Relaxed structures: Pnma NiSi(111) on Fm-3m BaF2(111)

3 cells of NiSi(111) on 7 of BaF2(111), with [10-1] along [1-21]; the film is strained by +3.7% and −2.8% in the plane and +0.0% along its normal. The learned potential PET-MAD placed the film on the substrate, for up to three pairs of terminations. DFT then relaxed up to 6 Å on each side of the interface, with the rest of the substrate held and the rest of the film rigid, and the same atoms of each slab alone.

The interface (42 Ba, 84 F, 60 Ni and 60 Si atoms), relaxed in r2SCAN+rVV10:
246
Lattice="0 7.5386 0 -15.2334 -3.7693 0 0 0 46.08" pbc="T T F"
F -13.057 -0.002 6.608
F -8.704 -0.002 6.608
F -4.352 -0.002 6.608
F -10.881 3.768 6.608
F -6.528 3.768 6.608
F -2.176 3.768 6.608
F 0 7.537 6.608
Ba -13.06 -2.518 7.433
Ba -10.884 1.251 7.433
Ba -6.532 1.251 7.433
Ba -2.179 1.251 7.433
Ba -8.708 5.02 7.433
Ba -4.355 5.02 7.433
Ba -0.003 5.02 7.433
F -10.882 -1.26 8.34
F -6.529 -1.26 8.34
F -13.058 2.509 8.34
F -8.706 2.509 8.34
F -4.353 2.509 8.34
F -0.001 2.509 8.34
F -2.177 6.278 8.34
F -13.056 -2.511 10.077
F -10.88 1.258 10.077
F -6.528 1.258 10.077
F -2.175 1.258 10.077
F -8.704 5.028 10.077
F -4.352 5.027 10.077
F 0.001 5.027 10.077
Ba -10.886 -1.257 10.987
Ba -6.533 -1.257 10.987
Ba -13.062 2.512 10.987
Ba -8.709 2.512 10.987
Ba -4.357 2.512 10.987
Ba -0.005 2.512 10.987
Ba -2.181 6.282 10.987
F -13.057 0 11.888
F -8.705 0 11.888
F -4.352 0 11.888
F 0 0 11.888
F -10.881 3.769 11.888
F -6.529 3.769 11.888
F -2.176 3.769 11.888
F -10.881 -1.256 13.665
F -6.529 -1.256 13.665
F -13.057 2.513 13.665
F -8.705 2.513 13.665
F -4.352 2.513 13.665
F 0 2.513 13.665
F -2.176 6.282 13.665
Ba -13.057 0 14.553
Ba -8.705 0 14.553
Ba -4.352 0 14.553
Ba 0 0 14.553
Ba -10.881 3.769 14.553
Ba -6.529 3.769 14.553
Ba -2.176 3.769 14.553
F -13.057 -2.513 15.441
F -10.881 1.256 15.441
F -6.529 1.256 15.441
F -2.176 1.256 15.441
F -8.705 5.026 15.441
F -4.352 5.026 15.441
F 0 5.026 15.441
F -13.057 0 17.218
F -8.705 0 17.218
F -4.352 0 17.218
F 0 0 17.218
F -10.881 3.769 17.218
F -6.529 3.769 17.218
F -2.176 3.769 17.218
Ba -13.057 -2.513 18.107
Ba -10.881 1.256 18.107
Ba -6.529 1.256 18.107
Ba -2.176 1.256 18.107
Ba -8.705 5.026 18.107
Ba -4.352 5.026 18.107
Ba 0 5.026 18.107
F -10.881 -1.256 18.995
F -6.529 -1.256 18.995
F -13.057 2.513 18.995
F -8.705 2.513 18.995
F -4.352 2.513 18.995
F 0 2.513 18.995
F -2.176 6.282 18.995
F -13.057 -2.513 20.772
F -10.881 1.256 20.772
F -6.529 1.256 20.772
F -2.176 1.256 20.772
F -8.705 5.026 20.772
F -4.352 5.026 20.772
F 0 5.026 20.772
Ba -15.229 -1.258 21.671
Ba -10.887 -1.26 21.675
Ba -6.513 -1.263 21.661
Ba -13.046 2.513 21.684
Ba -8.71 2.518 21.666
Ba -4.352 2.512 21.668
Ba -2.187 6.271 21.659
F -8.707 -0.022 22.53
F -15.231 3.741 22.548
F -13.046 0.02 22.603
F -4.344 0.016 22.56
F -10.894 3.794 22.61
F -6.54 3.752 22.552
F -2.157 3.752 22.561
F -15.154 -1.296 24.293
F -6.431 -1.321 24.278
F -8.78 2.499 24.277
F -4.333 2.562 24.295
F -2.261 6.214 24.284
F -10.957 -1.238 24.37
F -12.958 2.516 24.388
Ba -8.619 -0.055 25.144
Ba -4.337 0.038 25.219
Ba -6.552 3.724 25.202
Ba -2.146 3.717 25.213
Ba -0.091 7.453 25.171
Ba -13.07 0.018 25.256
Ba -10.837 3.801 25.289
F -6.515 1.225 25.72
F -15.227 1.204 25.755
F -2.156 1.242 25.841
F -8.678 5.019 25.779
F -4.367 5.018 26.158
F -13.408 -2.488 26.285
F -10.488 1.372 26.348
Ni -14.275 -2.372 28.094
Ni -9.473 1.405 28.099
Ni -4.235 5.154 28.091
Si -7.836 2.97 28.557
Si -2.679 6.767 28.597
Si -12.822 -0.754 28.741
Si -8.271 -0.33 28.847
Ni -10.568 -0.992 28.939
Si -5.84 0.522 28.869
Ni -5.505 2.763 28.906
Si -13.288 3.38 28.929
Si -3.169 3.386 28.903
Si -10.925 4.309 28.907
Si -0.778 4.319 28.869
Ni -0.391 6.557 28.89
Ni -13.684 1.225 29.213
Ni -3.498 1.217 29.2
Si -1.13 1.205 29.176
Ni -8.583 5.007 29.203
Si -6.258 4.952 29.233
Si -11.362 1.216 29.326
Ni -14.792 -0.986 30.054
Ni -4.62 -0.988 30.065
Ni -9.694 2.804 30.103
Ni -12.63 -2.381 30.345
Ni -7.555 1.398 30.273
Ni -2.497 5.163 30.283
Si -10.918 -0.722 31.095
Si -5.85 3.039 31.06
Si -0.775 6.802 31.052
Ni -8.616 -0.871 31.237
Ni -13.713 2.873 31.258
Ni -3.551 2.877 31.25
Si -6.289 -0.077 31.431
Si -13.861 0.617 31.422
Si -3.701 0.625 31.407
Si -1.224 3.693 31.43
Si -8.766 4.416 31.415
Si -11.357 3.694 31.465
Ni -11.56 1.449 31.633
Ni -1.409 1.437 31.57
Ni -6.484 5.214 31.59
Si -14.359 -2.493 31.815
Si -9.256 1.28 31.817
Si -4.192 5.044 31.815
Ni -12.627 -0.906 32.569
Ni -7.546 2.873 32.554
Ni -2.47 6.639 32.55
Ni -10.411 -2.221 32.828
Ni -5.343 1.539 32.81
Ni -0.264 5.308 32.811
Si -8.698 -0.627 33.518
Si -13.776 3.142 33.518
Si -3.62 3.142 33.518
Ni -6.406 -0.778 33.738
Ni -11.483 2.991 33.738
Ni -1.328 2.991 33.738
Si -11.647 0.738 33.879
Si -1.491 0.738 33.879
Si -6.569 4.507 33.879
Si -14.241 0.045 33.96
Si -4.085 0.045 33.96
Si -9.163 3.815 33.96
Ni -14.408 -2.207 34.102
Ni -9.33 1.563 34.102
Ni -4.253 5.332 34.102
Si -12.114 -2.358 34.322
Si -7.037 1.411 34.322
Si -1.959 5.18 34.322
Ni -10.393 -0.79 34.994
Ni -5.316 2.98 34.994
Ni -0.238 6.749 34.994
Ni -13.272 1.66 35.286
Ni -3.117 1.66 35.286
Ni -8.194 5.429 35.286
Si -6.473 -0.515 36.004
Si -11.551 3.255 36.004
Si -1.395 3.255 36.004
Ni -14.329 -0.673 36.216
Ni -4.173 -0.673 36.216
Ni -9.251 3.097 36.216
Si -14.53 -2.925 36.362
Si -12.041 0.103 36.384
Si -1.886 0.103 36.384
Si -9.452 0.844 36.362
Si -6.964 3.873 36.384
Si -4.375 4.614 36.362
Ni -12.199 -2.136 36.606
Ni -7.121 1.634 36.606
Ni -2.044 5.403 36.606
Si -9.892 -2.269 36.777
Si -14.97 1.5 36.777
Si -4.815 1.5 36.777
Ni -8.201 -0.642 37.481
Ni -13.279 3.127 37.481
Ni -3.123 3.127 37.481
Ni -11.154 1.7 37.695
Ni -0.999 1.7 37.695
Ni -6.076 5.469 37.695
Si -14.542 -0.463 38.56
Ni -12.238 -0.462 38.627
Si -4.387 -0.463 38.56
Ni -2.082 -0.462 38.627
Si -9.464 3.306 38.56
Ni -7.16 3.307 38.627
Si -15.002 -3.588 38.877
Si -9.925 0.181 38.877
Si -4.847 3.95 38.877
Si -12.722 -2.602 39.008
Ni -10.307 -2.075 38.95
Si -7.645 1.167 39.008
Ni -5.23 1.695 38.95
Si -2.567 4.937 39.008
Ni -0.152 5.464 38.95
Si -13.067 1.567 39.213
Si -2.911 1.567 39.213
Si -7.989 5.336 39.213
Ni -6.431 -0.565 39.512
Ni -11.509 3.205 39.512
Ni -1.354 3.205 39.512

The strained slab of Pnma NiSi(111) alone (60 Ni and 60 Si atoms), relaxed in r2SCAN+rVV10:
120
Lattice="0 7.5386 0 -15.2334 -3.7693 0 0 0 25.6" pbc="T T F"
Ni -14.386 -2.498 7.152
Ni -9.308 1.271 7.153
Ni -4.23 5.04 7.152
Si -12.841 -0.845 7.463
Si -7.763 2.925 7.463
Si -2.685 6.694 7.463
Si -8.158 -0.477 7.738
Si -13.235 3.293 7.738
Si -3.08 3.293 7.738
Ni -10.54 -1.029 7.79
Si -5.823 0.492 7.773
Ni -5.463 2.74 7.79
Si -10.901 4.262 7.773
Si -0.745 4.261 7.773
Ni -0.385 6.509 7.79
Ni -13.668 1.148 8.086
Si -11.354 1.142 8.122
Ni -3.513 1.148 8.086
Si -1.198 1.142 8.122
Ni -8.591 4.917 8.086
Si -6.276 4.912 8.122
Ni -14.765 -1.007 8.985
Ni -4.609 -1.007 8.985
Ni -9.687 2.762 8.985
Ni -12.608 -2.415 9.192
Ni -7.53 1.354 9.192
Ni -2.453 5.124 9.192
Si -10.914 -0.783 9.948
Si -5.836 2.986 9.949
Si -0.758 6.756 9.948
Ni -8.609 -0.927 10.122
Ni -13.687 2.842 10.122
Ni -3.531 2.842 10.122
Si -6.281 -0.12 10.342
Si -13.838 0.592 10.309
Si -3.682 0.592 10.309
Si -11.359 3.649 10.342
Si -1.204 3.649 10.342
Si -8.76 4.361 10.309
Ni -11.543 1.397 10.478
Ni -1.387 1.397 10.478
Ni -6.465 5.166 10.478
Si -14.325 -2.539 10.698
Si -9.247 1.231 10.698
Si -4.169 5 10.698
Ni -12.61 -0.941 11.446
Ni -7.532 2.828 11.446
Ni -2.454 6.597 11.446
Ni -10.406 -2.266 11.707
Ni -5.328 1.503 11.707
Ni -0.25 5.272 11.707
Si -8.688 -0.67 12.404
Si -13.765 3.099 12.404
Si -3.61 3.099 12.404
Ni -6.395 -0.821 12.623
Ni -11.473 2.948 12.623
Ni -1.317 2.948 12.623
Si -14.23 0.003 12.846
Si -4.075 0.003 12.846
Si -11.636 0.695 12.765
Si -1.481 0.695 12.765
Si -9.153 3.772 12.846
Si -6.559 4.465 12.765
Ni -14.398 -2.249 12.988
Ni -9.32 1.52 12.988
Ni -4.242 5.289 12.988
Si -12.104 -2.401 13.207
Si -7.026 1.368 13.207
Si -1.949 5.137 13.207
Ni -10.383 -0.832 13.88
Ni -5.305 2.937 13.88
Ni -0.227 6.706 13.88
Ni -13.262 1.617 14.171
Ni -3.106 1.617 14.171
Ni -8.184 5.386 14.171
Si -6.462 -0.557 14.89
Si -11.54 3.212 14.89
Si -1.385 3.212 14.89
Ni -14.319 -0.715 15.102
Ni -4.163 -0.715 15.102
Ni -9.241 3.054 15.102
Si -14.52 -2.968 15.247
Si -9.442 0.802 15.247
Si -4.364 4.571 15.247
Si -12.031 0.061 15.27
Si -1.875 0.061 15.27
Si -6.953 3.83 15.27
Ni -12.189 -2.178 15.492
Ni -7.111 1.591 15.492
Ni -2.033 5.36 15.492
Si -9.882 -2.312 15.663
Si -14.96 1.457 15.663
Si -4.804 1.457 15.663
Ni -8.191 -0.685 16.366
Ni -13.269 3.085 16.366
Ni -3.113 3.085 16.366
Ni -11.144 1.657 16.58
Ni -0.988 1.657 16.58
Ni -6.066 5.427 16.58
Si -14.532 -0.506 17.445
Si -4.376 -0.506 17.445
Si -9.454 3.264 17.445
Ni -12.227 -0.505 17.512
Ni -2.072 -0.505 17.512
Ni -7.149 3.265 17.512
Si -14.992 -3.631 17.763
Ni -10.297 -2.117 17.836
Si -9.914 0.138 17.763
Ni -5.219 1.652 17.836
Si -4.836 3.908 17.763
Ni -0.141 5.421 17.836
Si -12.712 -2.644 17.893
Si -7.634 1.125 17.893
Si -2.556 4.894 17.893
Si -13.056 1.524 18.099
Si -2.901 1.524 18.099
Si -7.979 5.294 18.099
Ni -6.421 -0.607 18.398
Ni -11.499 3.162 18.398
Ni -1.343 3.162 18.398
